Relaxed structures from a DFT study of an O vacancy near the interface of HfO2/SiO2 on Si(001)

They can include metastable forms and reference structures, such as a clean host or a free molecule. Learned potentials proposed many of the starting structures, and made any amorphous part.

A reaction's end (H5Hf33O129Si122, charge +1), relaxed in r2SCAN:
289
Lattice="10.8885 0 0 0 10.8885 0 1.0762 -0.3654 37.9438" pbc="T T T"
O 2.871 2.726 0.104
O 8.339 8.105 0.162
Si 4.046 3.855 0.276
Si 9.474 9.27 0.252
Si 1.608 1.734 0.401
Si 2.019 7.054 0.365
Si 4.122 9.386 0.404
Si 7.526 1.799 0.55
Si 7.217 6.971 0.482
Si 9.199 3.578 0.587
Si 0.259 8.152 1.532
Si 2.844 0.05 1.598
Si 5.691 2.78 1.638
Si 8.497 0.02 1.7
Si 3.043 5.464 1.707
Si 5.652 8.195 1.73
Si 0.121 2.766 1.838
Si 8.327 5.384 1.781
Si 4.29 1.376 2.964
Si 9.804 6.793 2.986
Si 1.551 9.531 2.99
Si 7.053 9.571 3.038
Si 6.948 4.101 3.146
Si 1.58 4.156 3.062
Si 4.363 6.801 3.117
Si 9.804 1.293 3.179
Si 5.65 0.026 4.376
Si 2.951 2.737 4.368
Si 8.371 2.704 4.431
Si 0.235 5.489 4.433
Si 2.935 8.187 4.378
Si 8.426 8.165 4.361
Si 5.668 5.464 4.525
Si 0.277 10.837 4.485
Si 1.631 1.37 5.783
Si 7.006 1.36 5.776
Si 4.277 4.078 5.797
Si 9.757 4.088 5.769
Si 1.593 6.842 5.778
Si 7.082 6.833 5.799
Si 4.309 9.54 5.759
Si 9.759 9.495 5.791
Si 8.386 -0.006 7.112
Si 0.24 2.726 7.13
Si 5.664 2.727 7.137
Si 2.936 5.468 7.132
Si 5.688 8.188 7.135
Si 2.977 0.015 7.158
Si 8.419 5.447 7.161
Si 0.232 8.157 7.162
Si 4.343 1.376 8.525
Si 9.746 1.355 8.476
Si 1.591 4.109 8.495
Si 7.029 4.078 8.5
Si 4.322 6.805 8.492
Si 9.773 6.803 8.539
Si 1.598 9.524 8.501
Si 7.054 9.543 8.507
Si 11.087 -0.024 9.835
Si 2.985 2.778 9.844
Si 5.721 0.02 9.876
Si 8.38 2.701 9.855
Si 5.677 5.442 9.864
Si 11.13 5.439 9.891
Si 2.98 8.175 9.861
Si 8.398 8.175 9.883
Si 1.596 1.371 11.087
Si 9.723 4.072 11.204
Si 1.618 6.815 11.229
Si 7.019 6.812 11.228
Si 4.379 9.531 11.21
Si 7.061 1.353 11.294
Si 4.348 4.102 11.28
Si 9.741 9.532 11.277
Si 2.991 0.073 12.428
Si 11.103 2.648 12.454
Si 3 5.512 12.621
Si 8.374 5.454 12.573
Si 5.711 8.179 12.642
Si 11.146 8.17 12.595
Si 8.368 -0.042 12.708
Si 5.711 2.723 12.663
Si 1.574 4.034 13.738
Si 1.698 9.594 13.792
Si 4.319 1.304 13.943
Si 9.767 6.8 13.936
Si 9.829 1.312 13.95
Si 7.053 4.116 14.03
Si 4.289 6.92 14.067
Si 7.04 9.476 14.165
Si 2.67 2.503 15.09
Si 10.973 5.175 15.088
Si 0.595 0.176 15.215
Si 8.769 2.967 15.19
Si 5.894 5.76 15.311
Si 3.324 8.775 15.263
Si 5.139 10.399 15.258
Si 8.277 7.832 15.461
O 1.607 1.387 15.641
O 9.879 4.079 15.712
O 7.096 6.757 15.805
H 0.868 5.808 16.175
O 8.206 2.185 16.517
O 3.109 3.278 16.456
H 5.416 -0.051 16.659
O 5.142 5.376 16.713
O 11.268 10.278 16.652
O 2.561 8.682 16.756
O 8.973 8.095 16.945
Si 1.351 9.377 17.607
O 6.482 3.51 17.926
Si 7.881 2.699 18.008
Si 2.626 3.35 17.993
O 10.075 5.91 18.015
O 1.092 3.928 18.103
Si 5.328 4.624 18.113
Si 9.841 7.507 18.185
O 11.277 8.248 18.272
O 9.237 3.462 18.529
Si 10.528 4.476 18.644
O 2.753 1.89 18.672
O 3.845 4.218 18.663
O 2.026 10.245 18.814
O 7.479 1.461 18.952
O 5.976 5.555 19.28
Si 2.167 0.75 19.637
O 9.028 7.76 19.616
O 0.67 1.285 20.017
O 6.695 10.064 20.037
O 10.755 4.733 20.224
Si 7.564 0.563 20.27
O 9.162 0.307 20.477
Si 6.412 5.153 20.783
O 3.062 0.582 20.998
Si 10.421 1.071 21.112
O 7.852 4.517 21.091
Si 9.233 8.013 21.2
Hf 6.064 8.67 21.245
O 6.416 6.655 21.448
O 5.284 4.179 21.453
H 4.753 -0.088 21.629
O 7.059 1.249 21.635
O 10.365 9.008 21.586
O 3.275 5.814 21.653
Hf 9.747 4.498 21.823
O 4.176 8.309 21.881
O 10.042 2.456 21.951
O 7.875 8.578 22.049
O 9.338 6.61 22.061
O 1.576 7.802 22.108
Si 3.902 4.425 22.222
O 2.874 3.187 22.259
Si 3.018 7.247 22.339
O 11.029 0.326 22.417
O 5.239 10.475 22.428
Hf 3.092 1.145 22.964
Hf 0.668 9.287 23.136
O 11.292 4.883 23.169
Hf 7.615 6.695 23.323
O 2.561 10.013 23.385
Hf 6.559 0.97 23.538
O 1.505 1.923 23.802
O 6.44 5.12 23.773
O 3.829 4.708 23.866
O 5.878 7.709 23.948
Hf 10.376 1.615 24.018
O 8.341 2.096 23.996
O 8.836 4.925 23.95
O 3.334 7.28 24.018
Hf 4.401 9.252 24.082
Hf 1.844 3.916 24.222
O 11.432 7.852 24.629
O 10.592 -0.234 24.754
Hf 10.4 6.052 24.77
O 8.725 7.487 24.796
O 6.155 10.204 24.756
O 3.75 0.606 25.012
Hf 7.438 3.701 24.953
Hf 5.028 6.04 24.964
O 10.953 3.194 25.297
O 6.482 1.734 25.527
O 1.368 5.553 25.506
O 2.695 3.101 25.937
O 5.569 4.168 25.882
O 3.678 8.876 25.944
Hf 2.118 7.4 25.968
Hf 4.56 2.37 26.085
O 6.678 6.33 26.305
O 3.737 6.141 26.5
O 8.54 9.782 26.495
O 9.766 6.042 26.641
Hf 6.724 -0.237 26.694
O 1.426 0.844 26.829
Hf 8.262 7.622 26.796
O 1.22 9.17 26.836
Hf 10.446 10.464 26.785
O 7.953 3.772 26.863
Hf 2.965 10.529 26.876
O 9.894 1.505 26.985
Hf 0.907 2.778 27.173
O 4.736 0.678 27.378
O 6.421 8.834 27.541
Hf 6.462 4.885 27.835
O 1.885 7 28.048
O 7.291 1.069 28.149
O 5 3.263 28.081
O 9.895 7.995 28.06
O 10.349 3.95 28.21
Hf 8.829 2.518 28.346
O 2.262 3.852 28.32
Hf 3.241 5.607 28.48
O 7.952 6.172 28.528
Hf 9.887 5.882 28.784
O 5.171 6.297 28.826
O 2.733 9.763 28.809
O 10.579 10.397 28.867
Hf 11.652 8.572 28.974
Hf 5.646 1.712 29.268
O 0.922 1.921 29.327
O 7.247 3.468 29.382
Hf 5.724 8.286 29.376
O 5.408 10.469 29.741
O 3.713 1.497 29.861
O 11.057 6.965 30.096
O 9.259 1.924 30.238
Hf 2.367 2.991 30.202
O 2.952 5.123 30.371
O 7.332 8.187 30.357
Hf 3.543 10.354 30.504
Hf 10.879 0.548 30.579
O 9.507 4.71 30.73
O 4.321 8.436 30.816
O 0.913 9.402 30.868
O 5.816 2.53 31.225
Hf 7.903 3.281 31.384
O 1.935 0.889 31.588
O 1.037 3.734 31.61
Si 10.555 4.535 31.946
Si 7.688 8.419 31.922
O 3.474 3.385 32.075
O 7.045 4.958 32.055
Hf 11.152 7.897 32.144
O 2.371 7.229 32.25
O 9.156 7.865 32.161
O 9.862 0.131 32.253
O 7.453 9.974 32.266
Si 4.813 2.615 32.52
Hf 2.498 5.204 32.464
O 7.782 1.725 32.581
O 11.214 5.842 32.612
O 6.474 7.616 32.746
O 3.194 9.854 32.656
Si 8.384 0.269 32.9
O 4.253 1.125 32.874
O 4.704 5.963 32.93
Si 2.738 0.495 32.981
O 9.745 3.605 33.035
Hf 4.035 7.966 32.955
Si 6.355 5.959 33.09
O 5.431 3.334 33.84
O 11.168 8.747 33.918
O 1.914 0.783 34.3
O 2.427 5.217 34.41
O 8.231 0.083 34.515
O 7.172 5.855 34.492
Si 9.97 3.448 34.709
O 3.397 7.633 34.793
O 11.497 2.889 35.035
O 8.768 2.519 35.215
O 9.625 4.926 35.247
O 9.241 7.48 35.215
O 3.473 2.554 35.3
Si 1.945 1.964 35.433
Si 5.101 2.811 35.375
Si 2.425 6.469 35.44
Si 10.733 8.157 35.357
Si 7.796 1.253 35.548
O 6.184 1.58 35.504
Si 8.474 6.072 35.464
O 11.805 6.994 35.695
O 5.435 3.82 36.608
O 10.801 9.235 36.592
O 1.861 1.276 36.892
O 2.858 5.905 36.894
O 8.163 0.792 37.038
O 7.863 5.997 36.961
H 5.848 9.591 37.136
H 10.75 3.631 37.194
O 4.119 7.883 37.859

A reaction's end (H5Hf33O129Si122, charge +1), relaxed in HSE06:
289
Lattice="10.8885 0 0 0 10.8885 0 1.0762 -0.3654 37.9438" pbc="T T T"
O 2.867 2.73 0.133
O 8.332 8.114 0.189
Si 4.04 3.856 0.296
Si 9.468 9.273 0.27
Si 1.612 1.73 0.417
Si 2.013 7.066 0.394
Si 4.113 9.394 0.421
Si 7.212 6.979 0.495
Si 7.517 1.801 0.58
Si 9.184 3.575 0.615
Si 0.249 8.159 1.549
Si 2.84 0.057 1.617
Si 8.49 0.02 1.716
Si 5.68 2.785 1.656
Si 3.037 5.468 1.721
Si 5.643 8.2 1.739
Si 0.114 2.765 1.843
Si 8.317 5.391 1.792
Si 4.279 1.384 2.976
Si 9.792 6.8 2.992
Si 1.539 9.541 2.997
Si 7.041 9.576 3.044
Si 1.567 4.162 3.063
Si 4.355 6.808 3.124
Si 9.796 1.299 3.184
Si 6.935 4.111 3.152
Si 5.638 0.034 4.375
Si 2.936 2.747 4.367
Si 8.36 2.713 4.423
Si 0.222 5.496 4.429
Si 2.923 8.196 4.375
Si 8.412 8.172 4.36
Si 0.267 -0.043 4.487
Si 5.656 5.472 4.528
Si 1.616 1.382 5.777
Si 6.991 1.372 5.765
Si 4.259 4.088 5.789
Si 9.741 4.099 5.759
Si 7.068 6.844 5.794
Si 1.577 6.854 5.766
Si 9.743 9.505 5.782
Si 4.293 9.551 5.75
Si 2.961 0.027 7.144
Si 8.371 0.007 7.093
Si 0.222 2.739 7.113
Si 5.645 2.736 7.12
Si 2.919 5.482 7.115
Si 8.403 5.457 7.147
Si 0.215 8.168 7.146
Si 5.67 8.2 7.12
Si 4.324 1.386 8.507
Si 9.725 1.371 8.453
Si 1.571 4.126 8.467
Si 7.005 4.092 8.475
Si 4.301 6.821 8.471
Si 9.753 6.818 8.518
Si 1.58 9.537 8.479
Si 7.037 9.558 8.48
Si 5.702 0.027 9.848
Si 11.065 -0.01 9.801
Si 8.353 2.716 9.823
Si 2.965 2.799 9.809
Si 5.655 5.458 9.835
Si 2.96 8.191 9.837
Si 11.114 5.457 9.858
Si 8.374 8.191 9.852
Si 1.574 1.391 11.039
Si 4.321 4.123 11.245
Si 9.693 4.1 11.154
Si 1.597 6.833 11.198
Si 6.989 6.834 11.193
Si 4.366 9.537 11.185
Si 9.715 9.55 11.237
Si 7.033 1.367 11.256
Si 2.98 0.101 12.369
Si 11.067 2.67 12.383
Si 8.354 5.485 12.525
Si 11.119 8.19 12.549
Si 5.682 2.742 12.615
Si 2.979 5.535 12.589
Si 5.683 8.177 12.63
Si 8.336 -0.031 12.662
Si 1.528 4.056 13.662
Si 1.684 9.621 13.711
Si 4.288 1.332 13.896
Si 9.792 1.345 13.873
Si 9.734 6.835 13.896
Si 7.028 4.142 13.958
Si 4.26 6.915 14.072
Si 7.013 9.493 14.127
Si 2.621 2.535 15.014
Si 10.935 5.195 15.022
Si 0.562 0.211 15.102
Si 8.73 2.995 15.117
Si 3.296 8.813 15.199
Si 5.112 10.426 15.2
Si 5.885 5.739 15.302
Si 8.241 7.855 15.434
O 1.572 1.408 15.567
O 9.839 4.102 15.625
O 7.06 6.778 15.746
H 0.817 5.817 16.122
O 3.04 3.379 16.346
O 8.144 2.231 16.439
O 11.169 10.269 16.496
H 5.383 -0.036 16.603
O 5.265 5.268 16.736
O 2.525 8.765 16.686
O 8.903 8.09 16.938
Si 1.257 9.414 17.479
Si 2.575 3.418 17.886
Si 7.92 2.66 17.97
O 10.047 5.932 18.031
O 6.452 3.343 18.064
O 1.083 4.061 18.051
Si 5.356 4.526 18.149
O 11.249 8.247 18.144
Si 9.814 7.521 18.153
O 9.229 3.509 18.422
O 2.558 1.922 18.46
O 3.834 4.166 18.612
Si 10.507 4.498 18.629
O 1.794 10.33 18.7
O 7.798 1.361 18.897
O 5.968 5.453 19.338
Si 1.931 0.853 19.464
O 9.098 7.786 19.622
O 11.349 1.442 19.927
O 6.815 10.078 19.965
O 10.697 4.622 20.228
Si 7.637 0.564 20.267
O 9.156 0.277 20.811
O 2.84 0.704 20.784
Si 6.381 5.114 20.863
Si 10.48 1.077 21.231
O 7.824 4.483 21.188
Si 9.275 7.954 21.215
Hf 6.1 8.722 21.166
O 6.958 1.371 21.497
O 5.267 4.118 21.543
O 6.358 6.617 21.51
O 3.296 5.796 21.725
O 10.345 8.977 21.712
Hf 9.737 4.441 21.868
O 4.232 8.307 21.915
O 7.9 8.454 21.997
O 9.386 6.54 22.053
O 1.642 7.809 22.114
O 11.498 0.288 22.232
O 10.048 2.365 22.203
Si 3.898 4.409 22.312
O 2.856 3.18 22.366
Si 3.081 7.254 22.372
O 5.867 10.034 22.604
Hf 2.65 1.054 22.703
H 4.609 1.166 22.844
Hf 0.731 9.258 23.146
O 11.281 4.869 23.197
Hf 6.473 0.959 23.346
Hf 7.618 6.691 23.307
O 2.679 10.006 23.413
O 6.385 5.173 23.794
O 1.327 2.007 23.896
O 8.809 4.875 23.945
O 3.834 4.686 23.953
O 3.399 7.299 24.042
Hf 4.563 9.247 24.013
O 8.206 1.969 24.201
O 5.965 7.722 24.163
Hf 1.834 3.94 24.274
Hf 10.268 1.755 24.386
O 5.767 2.399 24.575
O 11.441 7.858 24.642
O 10.573 -0.203 24.704
Hf 10.414 6.016 24.796
O 8.77 7.42 24.802
Hf 7.309 3.74 24.919
O 6.078 10.515 25.007
Hf 5.036 6.073 25.054
O 3.534 0.852 25.207
O 10.916 3.395 25.446
O 1.421 5.632 25.49
O 3.707 8.979 25.921
Hf 2.156 7.471 25.977
Hf 4.449 2.455 26.144
O 2.631 3.218 26.058
O 5.511 4.278 26.052
O 6.756 6.267 26.345
O 8.515 9.704 26.539
O 3.752 6.254 26.581
O 9.795 6.001 26.681
O 9.809 1.505 26.76
O 7.841 3.626 26.843
Hf 8.31 7.541 26.805
O 1.218 9.209 26.819
Hf 10.43 10.436 26.751
Hf 2.953 10.625 26.808
O 1.324 0.88 26.884
Hf 6.658 10.439 26.894
Hf 0.916 2.818 27.27
O 4.777 0.755 27.386
O 6.437 8.633 27.607
Hf 6.471 4.858 27.887
O 7.274 1.04 28.093
O 1.887 7.043 28.073
O 9.917 7.962 28.086
O 4.962 3.285 28.18
O 10.288 3.903 28.244
Hf 8.808 2.455 28.288
O 2.223 3.906 28.412
Hf 3.231 5.644 28.526
O 7.989 6.12 28.575
Hf 9.915 5.864 28.827
O 2.687 9.811 28.824
O 10.544 10.429 28.831
O 5.181 6.253 28.898
Hf 11.647 8.592 28.976
Hf 5.647 1.714 29.267
O 0.935 1.942 29.366
O 7.271 3.407 29.376
Hf 5.749 8.201 29.466
O 5.418 10.406 29.65
O 3.743 1.485 29.899
O 11.079 6.971 30.123
O 9.236 1.875 30.198
Hf 2.397 2.993 30.262
O 2.972 5.136 30.419
O 7.377 8.176 30.412
Hf 3.556 10.342 30.48
Hf 10.871 0.545 30.574
O 9.547 4.677 30.777
O 4.329 8.429 30.851
O 11.749 9.415 30.868
O 5.843 2.511 31.244
Hf 7.927 3.267 31.38
O 1.953 0.887 31.588
O 1.076 3.728 31.662
Si 10.59 4.521 31.997
Si 7.726 8.417 31.973
O 3.513 3.391 32.097
O 7.055 4.945 32.063
O 9.184 7.855 32.214
Hf 11.174 7.893 32.163
O 9.887 0.157 32.27
O 2.393 7.238 32.294
O 7.491 9.973 32.302
Si 4.843 2.605 32.539
Hf 2.532 5.213 32.5
O 7.817 1.731 32.594
O 11.249 5.839 32.633
O 3.207 9.857 32.652
O 6.504 7.613 32.779
Si 8.417 0.279 32.924
O 4.268 1.123 32.888
Si 2.754 0.496 32.979
O 4.732 5.979 32.959
Hf 4.052 7.978 33.002
O 9.788 3.599 33.086
Si 6.383 5.951 33.106
O 5.449 3.322 33.862
O 11.18 8.746 33.939
O 1.933 0.789 34.297
O 2.456 5.233 34.444
O 8.256 0.095 34.536
O 7.208 5.842 34.499
Si 9.999 3.442 34.756
O 3.42 7.644 34.832
O 11.523 2.882 35.08
O 9.265 7.47 35.236
O 3.494 2.535 35.32
O 8.798 2.513 35.251
O 9.644 4.918 35.29
Si 5.117 2.8 35.396
Si 10.749 8.16 35.377
O 6.207 1.579 35.522
Si 1.968 1.947 35.45
Si 8.495 6.067 35.486
Si 2.445 6.481 35.471
Si 7.817 1.255 35.575
O 11.828 7.009 35.717
O 5.439 3.806 36.63
O 10.802 9.233 36.613
O 1.886 1.248 36.902
O 2.862 5.916 36.925
O 7.865 6.008 36.973
O 8.167 0.796 37.065
H 5.831 9.596 37.149
H 10.723 3.617 37.216
O 4.102 7.899 37.891

A reaction's end (H5Hf33O129Si122, charge +1), relaxed in HSE06:
289
Lattice="10.8885 0 0 0 10.8885 0 1.0762 -0.3654 37.9438" pbc="T T T"
O 2.888 2.716 0.146
O 8.355 8.101 0.204
Si 4.056 3.849 0.305
Si 9.485 9.266 0.277
Si 1.627 1.724 0.428
Si 2.032 7.056 0.394
Si 4.136 9.382 0.423
Si 7.23 6.972 0.509
Si 7.536 1.795 0.583
Si 9.207 3.567 0.621
Si 2.862 0.047 1.616
Si 0.272 8.153 1.55
Si 8.51 0.014 1.72
Si 5.702 2.779 1.662
Si 3.055 5.46 1.726
Si 5.665 8.194 1.749
Si 8.341 5.381 1.798
Si 0.135 2.759 1.856
Si 4.306 1.371 2.976
Si 9.82 6.789 2.994
Si 1.567 9.529 2.999
Si 1.594 4.152 3.072
Si 4.38 6.796 3.127
Si 7.068 9.567 3.05
Si 9.82 1.286 3.19
Si 6.962 4.1 3.157
Si 5.666 0.024 4.379
Si 2.966 2.733 4.371
Si 8.388 2.702 4.427
Si 0.25 5.487 4.434
Si 2.951 8.185 4.376
Si 8.443 8.16 4.362
Si 5.684 5.462 4.53
Si 0.296 10.832 4.488
Si 1.647 1.365 5.778
Si 7.023 1.359 5.767
Si 4.294 4.072 5.791
Si 9.773 4.084 5.76
Si 1.61 6.841 5.769
Si 7.1 6.829 5.794
Si 4.325 9.536 5.751
Si 9.777 9.49 5.783
Si 2.994 0.01 7.145
Si 8.407 -0.006 7.091
Si 0.256 2.723 7.112
Si 5.684 2.723 7.124
Si 8.437 5.442 7.147
Si 2.954 5.467 7.113
Si 0.251 8.155 7.148
Si 5.704 8.185 7.118
Si 4.361 1.37 8.502
Si 9.763 1.353 8.453
Si 1.609 4.107 8.463
Si 7.05 4.073 8.481
Si 4.34 6.8 8.469
Si 9.793 6.8 8.515
Si 1.618 9.519 8.484
Si 7.074 9.542 8.474
Si 5.742 0.013 9.839
Si 11.106 -0.024 9.803
Si 8.402 2.697 9.832
Si 3.003 2.781 9.805
Si 5.695 5.438 9.832
Si 3.001 8.167 9.837
Si 8.416 8.177 9.842
Si 11.154 5.435 9.853
Si 1.617 1.376 11.042
Si 4.365 4.097 11.24
Si 9.754 4.074 11.165
Si 1.639 6.8 11.195
Si 7.039 6.815 11.179
Si 4.41 9.521 11.17
Si 9.756 9.531 11.231
Si 7.073 1.345 11.255
Si 3.025 0.078 12.359
Si 11.136 2.655 12.414
Si 8.402 5.466 12.51
Si 11.159 8.164 12.533
Si 5.722 2.718 12.615
Si 3.023 5.498 12.587
Si 5.737 8.167 12.603
Si 8.378 -0.049 12.658
Si 1.612 4.02 13.723
Si 1.725 9.594 13.689
Si 4.335 1.294 13.895
Si 9.831 1.325 13.876
Si 7.076 4.127 13.941
Si 9.783 6.808 13.883
Si 4.314 6.904 14.025
Si 7.062 9.465 14.119
Si 10.994 5.186 15.024
Si 0.589 0.161 15.087
Si 2.683 2.457 15.072
Si 8.781 2.994 15.109
Si 3.34 8.774 15.166
Si 5.158 10.385 15.192
Si 5.928 5.737 15.259
Si 8.291 7.825 15.42
O 1.601 1.344 15.582
O 9.894 4.095 15.624
O 7.108 6.751 15.753
H 0.874 5.825 16.115
O 8.182 2.259 16.439
O 3.144 3.139 16.483
O 11.205 10.203 16.472
H 5.42 -0.078 16.598
O 2.558 8.681 16.644
O 5.228 5.269 16.662
O 8.976 8.074 16.909
Si 1.322 9.375 17.447
Si 7.952 2.699 17.964
Si 2.637 3.363 17.987
O 6.515 3.446 18.045
O 1.133 3.99 18.034
O 10.127 5.914 17.962
Si 5.389 4.598 18.102
Si 9.877 7.501 18.129
O 11.305 8.251 18.174
O 9.29 3.494 18.451
O 3.887 4.211 18.631
Si 10.57 4.497 18.61
O 1.959 10.343 18.582
O 7.724 1.395 18.855
O 2.656 2.007 18.877
O 6.015 5.586 19.237
Si 1.952 0.721 19.569
O 9.128 7.722 19.582
O 11.304 1.18 19.894
O 6.694 10.097 19.872
Si 7.484 0.594 20.214
O 10.804 4.713 20.192
H 3.28 2.786 20.662
Si 6.471 5.195 20.742
O 8.984 0.297 20.785
O 2.73 0.44 20.948
O 7.928 4.613 21.058
Hf 6.093 8.704 21.093
Si 10.34 1.05 21.164
Si 9.32 7.984 21.165
O 6.744 1.398 21.407
O 5.39 4.183 21.41
O 6.366 6.644 21.47
O 3.145 3.026 21.594
O 3.311 5.777 21.632
O 10.428 9.016 21.552
Hf 9.81 4.529 21.82
O 4.229 8.278 21.906
O 7.924 8.462 21.895
O 10.025 2.47 21.969
Si 3.959 4.37 22.088
O 9.466 6.618 22.087
O 1.64 7.788 22.117
Si 3.076 7.212 22.343
O 11.109 0.364 22.425
O 5.931 9.94 22.574
Hf 2.962 0.989 22.85
Hf 0.718 9.282 23.108
Hf 6.26 0.899 23.248
O 11.292 4.906 23.238
Hf 7.6 6.682 23.257
O 2.64 9.976 23.421
O 1.567 2.24 23.568
O 3.747 4.352 23.717
O 6.388 5.112 23.768
O 8.807 4.952 23.889
Hf 10.433 1.687 24.033
O 3.389 7.147 24.004
Hf 4.581 9.185 23.985
O 5.951 7.657 24.123
O 8.438 2.079 24.181
Hf 1.789 4.033 24.458
O 11.441 7.911 24.612
O 5.921 2.264 24.729
Hf 10.346 6.145 24.734
O 10.692 -0.151 24.785
O 8.697 7.495 24.763
Hf 7.417 3.682 24.902
Hf 5.051 6.008 25.025
O 6.004 10.435 24.98
O 3.466 0.881 25.183
O 10.996 3.14 25.398
O 1.263 5.661 25.601
O 3.673 8.934 25.867
O 5.501 4.259 26.017
Hf 2.137 7.47 25.994
O 2.639 3.238 26.128
Hf 4.462 2.444 26.157
O 6.667 6.328 26.346
O 3.687 6.16 26.509
O 8.532 9.739 26.528
O 9.688 6.021 26.604
Hf 8.269 7.574 26.791
O 1.217 9.188 26.847
Hf 6.683 10.494 26.838
Hf 10.445 10.481 26.797
Hf 2.969 10.591 26.807
O 7.842 3.672 26.853
O 1.379 0.843 26.978
O 9.876 1.492 27.081
Hf 0.86 2.753 27.318
O 4.761 0.736 27.371
O 6.425 8.719 27.609
Hf 6.44 4.873 27.867
O 7.231 1.1 28.082
O 1.913 7.036 28.08
O 9.92 7.94 28.058
O 4.932 3.293 28.171
O 10.27 3.954 28.239
Hf 8.773 2.519 28.361
O 2.164 3.887 28.451
Hf 3.218 5.602 28.513
O 7.951 6.148 28.551
Hf 9.879 5.895 28.805
O 2.728 9.769 28.814
O 5.146 6.286 28.858
O 10.552 10.368 28.894
Hf 11.662 8.581 28.988
Hf 5.617 1.716 29.287
O 0.888 1.938 29.423
O 7.206 3.456 29.417
Hf 5.71 8.238 29.455
O 5.391 10.441 29.701
O 3.703 1.486 29.897
O 11.054 6.976 30.122
O 9.198 1.889 30.249
Hf 2.367 2.991 30.285
O 2.979 5.133 30.421
O 7.329 8.175 30.415
Hf 3.517 10.344 30.5
Hf 10.85 0.53 30.601
O 9.515 4.69 30.785
O 4.321 8.442 30.873
O 0.924 9.409 30.886
O 5.818 2.501 31.267
Hf 7.895 3.273 31.412
O 1.934 0.89 31.619
O 1.055 3.753 31.677
Si 10.562 4.54 32.001
Si 7.698 8.426 31.971
O 3.491 3.393 32.118
O 7.039 4.953 32.094
O 9.169 7.888 32.197
Hf 11.162 7.902 32.167
O 9.859 0.132 32.287
O 2.381 7.242 32.3
O 7.454 9.981 32.304
Hf 2.514 5.222 32.501
O 7.798 1.734 32.63
Si 4.819 2.606 32.561
O 11.221 5.857 32.641
O 3.195 9.859 32.682
O 6.493 7.621 32.8
Si 8.387 0.274 32.938
O 4.248 1.128 32.92
Si 2.738 0.495 33.007
O 4.718 5.984 32.98
Hf 4.04 7.983 33.01
O 9.773 3.609 33.096
Si 6.367 5.962 33.13
O 5.436 3.324 33.879
O 11.174 8.739 33.95
O 1.919 0.787 34.326
O 2.436 5.234 34.446
O 7.192 5.85 34.524
O 8.234 0.081 34.55
Si 9.99 3.442 34.763
O 3.405 7.647 34.843
O 11.514 2.885 35.093
O 3.486 2.541 35.342
O 8.795 2.504 35.261
O 9.631 4.913 35.307
O 9.258 7.468 35.25
Si 5.11 2.8 35.411
Si 10.744 8.154 35.387
O 6.2 1.579 35.541
Si 1.959 1.952 35.469
Si 8.487 6.066 35.501
Si 2.436 6.479 35.476
Si 7.81 1.25 35.585
O 11.819 7.003 35.738
O 5.443 3.808 36.642
O 10.803 9.233 36.621
O 1.885 1.255 36.922
O 2.866 5.91 36.927
O 7.867 6.006 36.993
O 8.168 0.791 37.075
H 10.752 3.614 37.226
H 5.858 9.583 37.152
O 4.13 7.883 37.895
